Relaxed point defects in Na10Li18Si7O28 (P1)

Each is one defect in a periodic cell, named by the atoms that it adds and removes. Nearby atoms may have rearranged, and its site needn't be the most stable one. Unless it was free, the lattice is the bulk crystal's, which may come from another functional.

One interstitial O atom (Li18Na10O29Si7), relaxed in r2SCAN with the lattice free:
64
Lattice="-0.5775 8.4212 0.0307 -0.2851 1.1329 8.3852 8.3879 10.6356 16.8366" pbc="T T T"
O 0.892 10.141 3.069
O 0.392 7.555 3.696
Na -0.137 3.894 4.068
Na 1.991 6.136 5.349
Li -0.544 7.753 5.377
O 1.523 3.289 5.979
Li 0.057 2.032 6.21
Li 2.011 9.227 6.563
O 0.168 6.235 6.785
O 0.106 8.87 6.987
Si 2.018 11.979 7.231
Li 0.254 4.419 7.355
O 2.895 10.649 7.61
Si 0.557 7.483 7.75
O 2.194 7.554 7.866
Li 2.736 5.802 8.441
O 1.772 4.009 8.549
Li 2.995 8.76 9.033
Na 0.39 10.185 9.031
O -0.207 7.448 9.196
O 4.186 6.072 9.947
Na 3.124 11.467 10.072
Li 0.895 4.371 10.162
Li 1.045 7.535 10.637
O 2.177 9.308 10.596
O 1.74 5.829 11.13
Si 3.335 5.89 11.393
Li 3.647 8.945 11.906
Si 1.255 9.83 11.853
O 5.204 10.088 12.14
O 3.264 12.897 12.097
O 3.716 7.104 12.401
Na 5.405 15.736 12.641
Li 1.522 12.283 12.747
O 2.266 10.023 13.134
Li 3.845 11.181 13.22
Si 6.208 10.216 13.438
Li 3.597 14.083 13.677
O 6.804 8.811 13.949
O 5.324 13.939 14.134
Li 6.424 12.498 14.505
O 5.255 10.84 14.625
Na 4.301 8.522 15.09
Na 6.711 15.338 15.06
O 3.212 6.001 15.21
O 7.514 12.682 16.08
Na 7.041 9.786 16.233
Na 4.554 13.999 16.238
Li 4.485 11.258 16.289
O 5.307 16.007 16.613
O 4.564 9.684 17.518
Si 6.941 12.602 17.608
O 5.298 12.553 17.682
Si 5.195 8.232 17.881
Li 7.063 15.642 17.991
O 7.423 11.177 18.289
O 7.525 13.82 18.555
Li 5.498 10.875 18.744
O 5.785 16.742 19.015
Li 7.35 17.903 19.049
Li 8.015 12.029 19.913
Na 5.421 13.831 19.904
O 7.162 12.388 21.557
O 6.269 15.092 21.666
